Relaxed structures from a DFT study of N on O's site next to a vacancy of O in Y2O3 (Ia-3)

They can include metastable forms and reference structures, such as a clean host or a free molecule. Learned potentials proposed many of the starting structures, and made any amorphous part.

A periodic cell (NO94Y64, charge +1), relaxed in HSE06:
159
Lattice="0 -10.5872 -10.5872 10.5872 0 10.5872 -10.5872 -10.5872 0" pbc="T T T"
O -1.615 -11.858 -9.429
O -4.14 -14.268 -9.305
O -6.575 -17.008 -8.949
Y -4.946 -15.88 -7.951
Y -2.635 -13.235 -7.966
Y -7.948 -18.541 -7.935
Y -0.349 -10.587 -7.944
O -6.542 -14.54 -6.882
O 1.26 -9.435 -6.892
O -4.179 -11.789 -6.84
O -6.458 -19.573 -6.562
O -4.143 -17.471 -6.563
O -1.21 -12.186 -6.565
O -8.985 -17.157 -6.454
O -1.624 -9.321 -6.461
O -3.642 -14.637 -6.441
Y -0.002 -7.949 -5.63
Y -5.123 -13.387 -5.542
Y -2.625 -16.257 -5.278
Y -7.941 -15.53 -5.293
Y -2.659 -10.923 -5.278
Y 2.647 -10.246 -5.29
Y -5.295 -18.536 -4.947
Y -0.009 -13.231 -4.949
O -3.69 -19.913 -4.138
O -6.899 -17.158 -4.147
O -1.615 -14.606 -4.131
O 1.599 -11.858 -4.127
O -3.69 -9.318 -4.123
O -1.148 -17.478 -4.033
O -6.397 -14.33 -4.025
O -4.118 -12.196 -3.995
O 1.154 -8.984 -4.021
O -1.164 -6.906 -4.022
O -4.014 -17.051 -3.689
O -9.3 -14.766 -3.715
O 1.265 -14.712 -3.686
O -1.274 -11.73 -3.697
O 4.02 -9.438 -3.682
Y -2.63 -18.541 -2.663
Y -7.922 -13.206 -2.71
Y 2.639 -7.937 -2.654
Y -0.341 -5.289 -2.658
Y -5.629 -15.898 -2.631
Y -0.345 -15.878 -2.648
Y -2.63 -13.221 -2.618
Y 2.64 -13.23 -2.639
Y -4.954 -10.578 -2.621
Y 0.343 -10.58 -2.645
Y 5.64 -10.59 -2.646
Y -2.645 -7.936 -2.637
O -1.242 -20.025 -1.633
O 1.276 -17.025 -1.6
O -4.009 -14.721 -1.61
O -6.547 -11.745 -1.592
O 4.022 -11.741 -1.558
O -1.272 -9.425 -1.599
O 1.268 -6.456 -1.599
O -1.153 -14.275 -1.271
O -9.418 -12.2 -1.293
O 1.153 -12.182 -1.257
O -4.14 -8.972 -1.255
O 6.476 -8.981 -1.284
O 4.131 -6.909 -1.279
O -1.159 -3.692 -1.268
O -1.599 -17.157 -1.167
O -6.874 -14.626 -1.156
O 6.895 -11.858 -1.15
O -1.61 -6.561 -1.152
O 3.687 -14.599 -1.138
O -3.681 -11.85 -1.148
O 1.604 -9.318 -1.15
Y 0.012 -18.54 -0.366
Y -5.299 -13.24 -0.346
Y 5.299 -13.233 -0.337
Y -0.002 -7.936 -0.343
Y 7.986 -10.243 -0.051
Y 2.652 -16.242 -0.011
Y -2.648 -15.539 -0.007
Y -7.935 -10.937 -0.012
Y 2.634 -10.919 0.003
Y -2.649 -10.231 0.008
Y 2.649 -5.63 -0.013
Y -2.643 -4.943 -0.007
Y -0.046 -13.218 0.329
Y 5.314 -7.902 0.299
Y 0.012 -2.645 0.331
Y -5.292 -7.939 0.359
O 1.585 -14.622 1.121
O 3.732 -9.3 1.121
O -1.607 -11.851 1.158
O -6.899 -9.309 1.156
O 6.907 -6.561 1.151
O -3.702 -6.545 1.173
O 1.599 -4.025 1.154
O 1.161 -17.493 1.261
O -4.134 -14.283 1.268
O -6.455 -12.192 1.274
O -1.162 -8.976 1.278
O 9.446 -8.984 1.259
O 1.176 -6.912 1.275
O 4.119 -12.179 1.384
O -1.272 -14.724 1.595
O 1.271 -11.762 1.626
O -4.027 -9.417 1.613
O 6.613 -9.419 1.558
O 4.033 -6.457 1.597
O -1.276 -4.123 1.611
O 1.263 -1.159 1.596
Y 2.542 -13.355 2.521
Y 5.073 -10.504 2.509
Y 0.311 -15.927 2.636
Y -2.655 -13.236 2.65
Y -5.643 -10.59 2.648
Y -2.653 -7.94 2.648
Y 2.653 -7.939 2.62
Y 7.965 -7.921 2.635
Y 0.357 -5.286 2.639
Y 5.638 -5.289 2.645
Y 2.647 -2.642 2.644
Y -0.354 -10.584 2.666
O -4.029 -11.75 3.69
O 1.263 -9.389 3.666
O 9.309 -6.46 3.692
O -1.263 -6.448 3.68
O 4.02 -4.133 3.689
O 1.155 -14.324 3.961
O -1.172 -12.192 4.008
O 4.17 -9.183 4.012
O 6.437 -6.924 4.007
O 1.148 -3.682 4.022
O -1.61 -9.309 4.14
O 1.632 -6.562 4.118
O 6.893 -4.032 4.135
O 3.683 -1.271 4.136
Y -0.014 -7.908 4.917
Y 5.291 -2.645 4.948
Y -2.643 -10.944 5.296
Y 7.938 -5.637 5.304
Y 2.648 -4.938 5.294
Y 2.549 -10.065 5.4
Y 0.046 -13.22 5.601
Y 5.309 -7.949 5.644
N 1.748 -11.873 6.274
O 3.698 -6.558 6.441
O 8.975 -4.037 6.461
O 1.153 -8.902 6.577
O 4.129 -3.679 6.574
O 6.452 -1.607 6.568
O -1.259 -11.756 6.895
O 4.04 -9.369 6.938
O 6.556 -6.459 6.894
Y 0.382 -10.623 7.9
Y 4.953 -5.279 7.937
Y 7.955 -2.651 7.927
Y 2.666 -7.907 7.975
O 6.554 -4.123 8.996
O 4.146 -6.874 9.334
O 1.622 -9.317 9.415

A periodic cell (NO94Y64, charge -1), relaxed in HSE06:
159
Lattice="0 -10.5872 -10.5872 10.5872 0 10.5872 -10.5872 -10.5872 0" pbc="T T T"
O -1.599 -11.856 -9.43
O -4.122 -14.288 -9.329
O -6.526 -17.064 -9.017
Y -4.93 -15.906 -7.955
Y -7.916 -18.499 -7.923
Y -2.653 -13.238 -7.935
Y -0.342 -10.586 -7.94
O -3.971 -11.737 -6.9
O 1.279 -9.425 -6.901
O -6.444 -19.575 -6.558
O -4.112 -17.507 -6.574
O -1.14 -12.197 -6.564
O -3.704 -14.631 -6.484
O -1.6 -9.32 -6.454
O -9.002 -17.162 -6.427
Y -5.3 -13.196 -5.601
Y -0.003 -7.944 -5.641
Y -2.655 -16.227 -5.303
Y -7.976 -15.578 -5.251
Y -2.637 -10.934 -5.295
Y 2.648 -10.238 -5.296
Y -5.299 -18.511 -4.952
Y 0.002 -13.237 -4.947
O -3.691 -19.9 -4.137
O -6.914 -17.163 -4.106
O -1.61 -14.61 -4.14
O 1.609 -11.859 -4.143
O -3.682 -9.313 -4.141
O -1.169 -17.48 -4.023
O -6.463 -14.299 -4.012
O -4.111 -12.18 -4.003
O 1.159 -8.987 -4.024
O -1.158 -6.897 -4.024
O -4.028 -17.037 -3.689
O -9.331 -14.7 -3.661
O 1.268 -14.727 -3.691
O -1.26 -11.752 -3.686
O 4.025 -9.427 -3.69
Y -7.939 -13.219 -2.656
Y -4.948 -10.583 -2.654
Y 0.349 -10.59 -2.65
Y -2.647 -7.94 -2.652
Y -2.65 -18.526 -2.644
Y -5.645 -15.882 -2.642
Y -0.349 -15.885 -2.646
Y -2.644 -13.234 -2.643
Y 2.648 -13.235 -2.65
Y 5.641 -10.585 -2.648
Y 2.648 -7.948 -2.637
Y -0.35 -5.29 -2.645
O -1.277 -20.006 -1.594
O 1.269 -17.033 -1.597
O -4.025 -14.722 -1.602
O -6.56 -11.739 -1.598
O 4.022 -11.747 -1.626
O -1.269 -9.43 -1.611
O 1.269 -6.452 -1.606
O -1.164 -14.281 -1.273
O -9.425 -12.187 -1.252
O 1.156 -12.196 -1.285
O -4.127 -8.987 -1.279
O 6.445 -8.981 -1.27
O 4.132 -6.904 -1.259
O -1.16 -3.685 -1.269
O -1.606 -17.149 -1.154
O -6.9 -14.608 -1.151
O 3.69 -14.612 -1.17
O -3.687 -11.859 -1.154
O 6.896 -11.857 -1.157
O 1.597 -9.317 -1.162
O -1.602 -6.564 -1.164
Y 0.006 -18.523 -0.339
Y -5.295 -13.233 -0.347
Y 5.285 -13.238 -0.342
Y 0 -7.94 -0.35
Y 2.653 -16.214 0.013
Y -2.65 -15.535 0.005
Y -7.941 -10.931 0.005
Y 2.65 -10.932 -0.005
Y -2.645 -10.243 -0.003
Y 7.934 -10.239 0.01
Y 2.649 -5.642 0.003
Y -2.643 -4.945 -0.003
Y -0.005 -13.235 0.337
Y -5.291 -7.949 0.335
Y 5.289 -7.955 0.364
Y 0.002 -2.645 0.35
O 1.558 -14.615 1.122
O -3.671 -6.579 1.144
O 4.118 -12.181 1.223
O -1.619 -11.858 1.162
O -6.895 -9.319 1.168
O 3.675 -9.316 1.157
O 6.897 -6.561 1.162
O 1.61 -4.023 1.162
O 1.178 -17.489 1.281
O -4.14 -14.275 1.273
O -6.451 -12.193 1.273
O -1.153 -8.987 1.264
O 9.434 -8.979 1.274
O 1.154 -6.895 1.266
O -1.281 -14.723 1.611
O 1.246 -11.731 1.571
O -4.02 -9.436 1.601
O 6.571 -9.422 1.603
O 4.022 -6.45 1.61
O -1.263 -4.139 1.601
O 1.274 -1.16 1.613
Y 0.36 -15.871 2.647
Y -2.646 -13.234 2.648
Y -5.639 -10.585 2.647
Y -0.345 -10.585 2.647
Y -2.636 -7.946 2.642
Y 7.935 -7.946 2.648
Y 0.349 -5.297 2.647
Y 5.64 -5.297 2.648
Y 2.648 -2.648 2.648
Y 2.629 -13.168 2.659
Y 4.923 -10.635 2.69
Y 2.646 -7.953 2.652
O -4.024 -11.745 3.691
O 1.255 -9.419 3.686
O -1.267 -6.453 3.687
O 9.317 -6.452 3.686
O 4.025 -4.134 3.688
O 1.167 -14.301 4.035
O -1.156 -12.192 4.025
O 4.132 -8.944 4.023
O 6.457 -6.893 4.027
O 1.163 -3.689 4.024
O -1.607 -9.319 4.135
O 1.602 -6.56 4.138
O 6.897 -4.022 4.138
O 3.69 -1.27 4.135
N 3.69 -11.911 4.152
Y 5.294 -2.647 4.946
Y 0.006 -7.946 4.953
Y -2.648 -10.931 5.295
Y 2.67 -10.282 5.273
Y 7.945 -5.64 5.29
Y 2.647 -4.948 5.292
Y 0.012 -13.224 5.645
Y 5.286 -7.942 5.639
O 1.565 -11.842 6.498
O 3.687 -6.558 6.451
O 8.983 -4.02 6.452
O 1.133 -8.964 6.586
O 4.135 -3.688 6.558
O 6.449 -1.604 6.562
O -1.284 -11.738 6.903
O 4.029 -9.417 6.913
O 6.567 -6.449 6.898
Y 0.342 -10.579 7.947
Y 2.641 -7.942 7.935
Y 4.946 -5.296 7.939
Y 7.938 -2.644 7.94
O 6.566 -4.138 8.976
O 4.14 -6.901 9.308
O 1.606 -9.313 9.44

A periodic cell (NO94Y64, charge +1), relaxed in DD-r2SCAN (26.7% exact exchange):
159
Lattice="0 -10.5661 -10.5661 10.5661 0 10.5661 -10.5661 -10.5661 0" pbc="T T T"
O -1.613 -11.835 -9.409
O -4.133 -14.239 -9.285
O -6.564 -16.975 -8.93
Y -7.934 -18.506 -7.92
Y -4.94 -15.847 -7.932
Y -2.633 -13.209 -7.947
Y -0.347 -10.568 -7.928
O -6.531 -14.514 -6.867
O 1.257 -9.419 -6.878
O -4.17 -11.765 -6.827
O -1.208 -12.162 -6.55
O -6.446 -19.535 -6.549
O -4.137 -17.436 -6.549
O -8.967 -17.125 -6.441
O -3.639 -14.607 -6.428
O -1.622 -9.303 -6.449
Y -0.003 -7.934 -5.617
Y -5.12 -13.357 -5.525
Y -2.621 -16.221 -5.268
Y -7.926 -15.505 -5.282
Y -2.655 -10.9 -5.267
Y 2.64 -10.229 -5.279
Y -5.285 -18.501 -4.938
Y -0.01 -13.204 -4.94
O -3.683 -19.875 -4.13
O -6.886 -17.127 -4.138
O -1.614 -14.576 -4.123
O 1.595 -11.835 -4.118
O -3.683 -9.3 -4.115
O -1.146 -17.444 -4.025
O -6.384 -14.307 -4.015
O -4.111 -12.171 -3.986
O 1.151 -8.968 -4.012
O -1.163 -6.894 -4.013
O -4.006 -17.019 -3.681
O -9.283 -14.74 -3.705
O 1.261 -14.683 -3.679
O -1.272 -11.707 -3.688
O 4.012 -9.421 -3.674
Y -2.623 -18.505 -2.659
Y -7.905 -13.186 -2.703
Y -0.34 -5.28 -2.651
Y -5.616 -15.87 -2.625
Y -0.343 -15.847 -2.643
Y -2.625 -13.195 -2.612
Y 2.634 -13.203 -2.633
Y -4.947 -10.557 -2.615
Y 0.339 -10.56 -2.639
Y 5.627 -10.57 -2.641
Y -2.641 -7.92 -2.63
Y 2.633 -7.924 -2.648
O -1.237 -19.987 -1.632
O 1.272 -16.991 -1.597
O -4.002 -14.693 -1.608
O -6.534 -11.724 -1.59
O 4.013 -11.718 -1.554
O -1.27 -9.407 -1.595
O 1.264 -6.446 -1.595
O -1.151 -14.248 -1.268
O -9.4 -12.177 -1.293
O 1.15 -12.159 -1.253
O -4.132 -8.954 -1.252
O 6.464 -8.964 -1.282
O 4.121 -6.898 -1.275
O -1.158 -3.685 -1.264
O -1.596 -17.125 -1.165
O -6.862 -14.598 -1.154
O 3.679 -14.57 -1.136
O -3.674 -11.827 -1.145
O 6.881 -11.836 -1.147
O 1.599 -9.301 -1.146
O -1.608 -6.548 -1.148
Y 0.013 -18.504 -0.365
Y -5.288 -13.214 -0.345
Y 5.286 -13.207 -0.333
Y -0.004 -7.921 -0.34
Y 7.972 -10.225 -0.051
Y 2.646 -16.207 -0.009
Y -2.643 -15.51 -0.007
Y -7.92 -10.915 -0.013
Y 2.627 -10.897 0.004
Y -2.645 -10.213 0.01
Y 2.643 -5.619 -0.012
Y -2.639 -4.936 -0.005
Y -0.045 -13.193 0.328
Y 5.305 -7.888 0.297
Y 0.011 -2.641 0.328
Y -5.282 -7.922 0.357
O 1.581 -14.592 1.122
O 3.725 -9.283 1.12
O 6.893 -6.548 1.149
O -1.604 -11.827 1.156
O -6.886 -9.292 1.153
O -3.695 -6.531 1.172
O 1.596 -4.018 1.152
O 1.159 -17.46 1.258
O -4.126 -14.255 1.265
O -6.442 -12.169 1.27
O -1.161 -8.959 1.277
O 9.428 -8.967 1.255
O 1.173 -6.898 1.273
O 4.109 -12.157 1.382
O -1.27 -14.696 1.592
O 1.267 -11.738 1.624
O -4.021 -9.399 1.611
O 6.601 -9.4 1.553
O 4.026 -6.445 1.593
O -1.274 -4.115 1.608
O 1.26 -1.157 1.592
Y 2.535 -13.326 2.524
Y 5.065 -10.485 2.503
Y 0.308 -15.896 2.629
Y -2.65 -13.211 2.644
Y -5.631 -10.57 2.643
Y -2.649 -7.924 2.644
Y 2.65 -7.923 2.615
Y 7.95 -7.906 2.628
Y 0.353 -5.276 2.633
Y 5.625 -5.279 2.639
Y 2.641 -2.638 2.638
Y -0.352 -10.563 2.661
O -4.022 -11.727 3.682
O 1.261 -9.369 3.657
O -1.262 -6.434 3.672
O 9.29 -6.449 3.686
O 4.012 -4.126 3.681
O 1.149 -14.302 3.955
O -1.17 -12.17 4.001
O 4.164 -9.16 4.002
O 6.425 -6.911 3.999
O 1.145 -3.675 4.014
O -1.606 -9.291 4.133
O 1.629 -6.55 4.11
O 6.879 -4.025 4.127
O 3.675 -1.27 4.128
Y -0.014 -7.893 4.91
Y 5.281 -2.64 4.94
Y -2.638 -10.922 5.286
Y 7.922 -5.625 5.293
Y 2.642 -4.93 5.284
Y 2.548 -10.043 5.385
Y 0.044 -13.199 5.588
Y 5.299 -7.932 5.631
N 1.758 -11.857 6.246
O 3.69 -6.545 6.428
O 8.957 -4.03 6.448
O 1.149 -8.885 6.564
O 4.12 -3.671 6.561
O 6.439 -1.606 6.555
O -1.255 -11.734 6.881
O 4.032 -9.348 6.924
O 6.542 -6.446 6.881
Y 0.38 -10.601 7.883
Y 4.945 -5.269 7.922
Y 7.938 -2.646 7.913
Y 2.66 -7.89 7.958
O 6.54 -4.115 8.979
O 4.137 -6.86 9.316
O 1.62 -9.3 9.395

A periodic cell (NO94Y64, charge -1), relaxed in DD-r2SCAN (26.7% exact exchange):
159
Lattice="0 -10.5661 -10.5661 10.5661 0 10.5661 -10.5661 -10.5661 0" pbc="T T T"
O -1.596 -11.832 -9.411
O -4.114 -14.259 -9.311
O -6.513 -17.032 -9
Y -7.901 -18.463 -7.908
Y -4.924 -15.874 -7.938
Y -2.647 -13.212 -7.921
Y -0.34 -10.565 -7.924
O -3.963 -11.714 -6.887
O 1.276 -9.406 -6.888
O -4.104 -17.472 -6.561
O -1.138 -12.173 -6.551
O -6.432 -19.535 -6.545
O -3.693 -14.601 -6.471
O -8.984 -17.128 -6.414
O -1.597 -9.302 -6.44
Y -5.288 -13.173 -5.588
Y -0.004 -7.929 -5.628
Y -2.65 -16.193 -5.292
Y -2.632 -10.911 -5.285
Y 2.643 -10.22 -5.285
Y -7.958 -15.546 -5.243
Y -5.289 -18.474 -4.943
Y 0.001 -13.211 -4.939
O -3.684 -19.86 -4.128
O -6.901 -17.129 -4.098
O -1.607 -14.582 -4.131
O 1.605 -11.836 -4.134
O -3.675 -9.295 -4.134
O -1.167 -17.446 -4.014
O -6.449 -14.27 -4.002
O -4.103 -12.157 -3.995
O 1.156 -8.969 -4.016
O -1.155 -6.883 -4.017
O -4.021 -17.003 -3.682
O -9.312 -14.669 -3.654
O 1.265 -14.698 -3.683
O -1.258 -11.729 -3.678
O 4.016 -9.408 -3.683
Y -7.923 -13.192 -2.651
Y -2.646 -18.489 -2.638
Y -5.633 -15.851 -2.636
Y -0.347 -15.853 -2.64
Y -2.639 -13.208 -2.638
Y 2.642 -13.21 -2.644
Y -4.94 -10.562 -2.65
Y 0.346 -10.569 -2.645
Y 5.627 -10.564 -2.643
Y -2.642 -7.924 -2.647
Y 2.643 -7.933 -2.631
Y -0.347 -5.278 -2.64
O -1.276 -19.966 -1.59
O 1.266 -16.999 -1.593
O -4.018 -14.693 -1.598
O -6.546 -11.716 -1.595
O 4.013 -11.723 -1.624
O -1.267 -9.411 -1.608
O 1.266 -6.439 -1.603
O -1.163 -14.253 -1.27
O 1.152 -12.173 -1.282
O -4.119 -8.969 -1.277
O 6.431 -8.963 -1.266
O 4.123 -6.89 -1.255
O -1.158 -3.677 -1.267
O -1.604 -17.115 -1.152
O 3.682 -14.583 -1.167
O -9.406 -12.162 -1.25
O -3.68 -11.836 -1.152
O 6.882 -11.833 -1.155
O 1.594 -9.299 -1.16
O -1.6 -6.551 -1.162
O -6.887 -14.579 -1.149
Y 0.004 -18.486 -0.335
Y -5.285 -13.206 -0.344
Y 5.275 -13.211 -0.34
Y 0 -7.925 -0.347
Y 2.648 -16.181 0.012
Y -2.645 -15.506 0.005
Y -7.925 -10.907 0.005
Y 2.643 -10.909 -0.005
Y -2.64 -10.225 -0.004
Y 7.917 -10.22 0.01
Y 2.642 -5.629 0.003
Y -2.639 -4.937 -0.003
Y -0.006 -13.208 0.335
Y -5.281 -7.934 0.332
Y 0.002 -2.64 0.347
Y 5.277 -7.939 0.362
O 1.555 -14.586 1.121
O -3.664 -6.566 1.14
O 4.109 -12.157 1.221
O -1.617 -11.834 1.16
O -6.883 -9.301 1.166
O 3.666 -9.297 1.156
O 6.882 -6.549 1.161
O 1.606 -4.015 1.16
O 1.175 -17.455 1.278
O -4.132 -14.246 1.27
O -6.438 -12.169 1.271
O -1.152 -8.969 1.261
O 9.414 -8.961 1.272
O 1.15 -6.881 1.263
O -1.279 -14.694 1.608
O 1.242 -11.708 1.568
O -4.013 -9.418 1.597
O 6.556 -9.405 1.602
O 4.013 -6.436 1.607
O -1.261 -4.131 1.598
O 1.271 -1.158 1.61
Y 0.355 -15.84 2.642
Y -2.641 -13.208 2.643
Y -5.627 -10.564 2.642
Y -0.343 -10.564 2.641
Y -2.632 -7.93 2.637
Y 2.639 -7.936 2.647
Y 7.918 -7.931 2.644
Y 0.345 -5.286 2.642
Y 5.627 -5.286 2.644
Y 2.642 -2.642 2.643
Y 2.623 -13.145 2.653
Y 4.914 -10.613 2.685
O -4.017 -11.722 3.683
O 1.25 -9.399 3.679
O -1.265 -6.44 3.679
O 9.297 -6.44 3.678
O 4.017 -4.126 3.681
O 1.161 -14.272 4.027
O -1.155 -12.168 4.017
O 4.122 -8.924 4.015
O 6.443 -6.879 4.019
O 1.16 -3.682 4.016
N 3.68 -11.888 4.148
O -1.606 -9.301 4.127
O 1.598 -6.546 4.129
O 6.883 -4.014 4.13
O 3.682 -1.267 4.127
Y 0.004 -7.929 4.945
Y 5.282 -2.641 4.938
Y -2.643 -10.907 5.284
Y 2.662 -10.261 5.265
Y 7.928 -5.626 5.28
Y 2.641 -4.94 5.281
Y 0.012 -13.197 5.632
Y 5.275 -7.926 5.626
O 3.678 -6.544 6.439
O 8.964 -4.011 6.438
O 1.56 -11.816 6.487
O 4.126 -3.681 6.545
O 6.436 -1.601 6.549
O 1.13 -8.945 6.573
O -1.282 -11.714 6.89
O 4.02 -9.397 6.9
O 6.553 -6.436 6.885
Y 0.338 -10.558 7.933
Y 2.635 -7.926 7.919
Y 4.938 -5.286 7.923
Y 7.922 -2.639 7.924
O 6.552 -4.13 8.957
O 4.131 -6.887 9.289
O 1.602 -9.294 9.422

A periodic cell (NO94Y64, charge +1), relaxed in r2SCAN:
159
Lattice="0 -10.6089 -10.6089 10.6089 0 10.6089 -10.6089 -10.6089 0" pbc="T T T"
O -1.619 -11.885 -9.45
O -4.152 -14.297 -9.321
O -6.592 -17.044 -8.966
Y -7.966 -18.581 -7.952
Y -4.962 -15.912 -7.965
Y -2.643 -13.262 -7.98
Y -0.347 -10.61 -7.96
O -6.559 -14.576 -6.896
O -4.182 -11.811 -6.856
O 1.264 -9.459 -6.907
O -6.47 -19.614 -6.578
O -4.155 -17.507 -6.577
O -1.21 -12.212 -6.579
O -9.004 -17.196 -6.465
O -3.652 -14.664 -6.451
O -1.628 -9.339 -6.472
Y -5.142 -13.409 -5.552
Y -0.003 -7.966 -5.639
Y -2.631 -16.287 -5.288
Y -7.957 -15.568 -5.304
Y -2.666 -10.944 -5.289
Y 2.651 -10.271 -5.301
Y -5.307 -18.576 -4.959
Y -0.01 -13.258 -4.962
O -6.914 -17.197 -4.157
O -3.698 -19.954 -4.148
O -1.62 -14.634 -4.141
O 1.602 -11.885 -4.137
O -3.697 -9.336 -4.134
O -1.147 -17.516 -4.039
O -6.41 -14.363 -4.03
O -4.129 -12.22 -4.001
O 1.154 -9.004 -4.027
O -1.165 -6.922 -4.028
O -4.02 -17.086 -3.696
O -9.318 -14.8 -3.721
O 1.269 -14.745 -3.694
O -1.279 -11.752 -3.704
O 4.026 -9.46 -3.689
Y -2.634 -18.58 -2.67
Y -0.343 -15.912 -2.653
Y -7.938 -13.239 -2.714
Y 0.34 -10.602 -2.65
Y 5.648 -10.613 -2.651
Y 2.643 -7.955 -2.66
Y -0.34 -5.301 -2.661
Y -5.638 -15.933 -2.636
Y 2.645 -13.257 -2.644
Y -2.636 -13.249 -2.624
Y -4.967 -10.6 -2.627
Y -2.652 -7.953 -2.641
O -1.244 -20.07 -1.639
O 1.28 -17.059 -1.604
O -4.016 -14.755 -1.615
O -6.563 -11.77 -1.596
O 4.027 -11.764 -1.561
O -1.277 -9.447 -1.602
O 1.271 -6.469 -1.602
O -1.153 -14.306 -1.275
O -9.44 -12.228 -1.3
O 1.152 -12.208 -1.261
O -4.151 -8.99 -1.259
O 6.488 -9.001 -1.289
O 4.14 -6.926 -1.283
O -1.161 -3.7 -1.271
O -1.602 -17.196 -1.168
O -6.89 -14.656 -1.157
O -1.615 -6.577 -1.151
O 3.693 -14.628 -1.139
O -3.689 -11.877 -1.147
O 6.909 -11.886 -1.15
O 1.606 -9.336 -1.15
Y 0.013 -18.579 -0.365
Y -5.31 -13.268 -0.345
Y 5.307 -13.26 -0.333
Y -0.003 -7.954 -0.34
Y 8.003 -10.268 -0.051
Y 2.658 -16.272 -0.01
Y -2.653 -15.574 -0.007
Y -7.952 -10.958 -0.012
Y 2.638 -10.939 0.004
Y -2.656 -10.255 0.009
Y 2.654 -5.641 -0.013
Y -2.65 -4.957 -0.005
Y -0.046 -13.245 0.328
Y 5.325 -7.92 0.298
Y 0.011 -2.652 0.329
Y -5.304 -7.955 0.358
O 1.589 -14.648 1.125
O 3.739 -9.317 1.122
O -1.612 -11.877 1.159
O -6.914 -9.328 1.155
O -3.71 -6.56 1.175
O 6.922 -6.577 1.151
O 1.602 -4.033 1.154
O 1.161 -17.53 1.265
O -4.145 -14.313 1.272
O -6.466 -12.219 1.277
O -1.164 -8.995 1.284
O 9.468 -9.004 1.263
O 1.176 -6.927 1.28
O 4.128 -12.207 1.386
O -1.276 -14.757 1.598
O 1.273 -11.782 1.629
O -4.035 -9.439 1.617
O 6.629 -9.441 1.56
O 4.04 -6.468 1.599
O -1.281 -4.134 1.615
O 1.267 -1.16 1.599
Y 2.546 -13.377 2.534
Y 5.085 -10.528 2.515
Y 0.309 -15.96 2.641
Y 2.661 -7.955 2.626
Y 7.982 -7.938 2.64
Y 0.354 -5.298 2.644
Y 2.652 -2.649 2.649
Y -2.661 -13.264 2.655
Y -5.653 -10.613 2.653
Y -0.353 -10.606 2.671
Y -2.66 -7.957 2.654
Y 5.647 -5.301 2.65
O -4.036 -11.773 3.697
O 1.267 -9.409 3.671
O -1.269 -6.459 3.687
O 9.326 -6.472 3.701
O 4.027 -4.145 3.696
O 1.151 -14.358 3.97
O -1.173 -12.219 4.015
O 4.183 -9.194 4.017
O 6.45 -6.939 4.013
O 1.148 -3.69 4.029
O 1.635 -6.577 4.128
O 6.908 -4.039 4.146
O 3.69 -1.277 4.147
O -1.614 -9.327 4.152
Y -0.014 -7.925 4.929
Y 5.302 -2.651 4.96
Y -2.649 -10.965 5.307
Y 7.954 -5.647 5.315
Y 2.653 -4.951 5.305
Y 2.558 -10.089 5.405
Y 0.043 -13.253 5.61
Y 5.32 -7.965 5.652
N 1.756 -11.904 6.28
O 3.705 -6.574 6.452
O 8.992 -4.045 6.473
O 1.154 -8.924 6.59
O 4.139 -3.686 6.589
O 6.463 -1.612 6.584
O -1.263 -11.781 6.91
O 6.57 -6.47 6.909
O 4.047 -9.391 6.952
Y 0.38 -10.646 7.916
Y 7.97 -2.657 7.945
Y 2.672 -7.924 7.991
Y 4.965 -5.29 7.954
O 6.568 -4.134 9.015
O 1.626 -9.336 9.435
O 4.156 -6.889 9.352
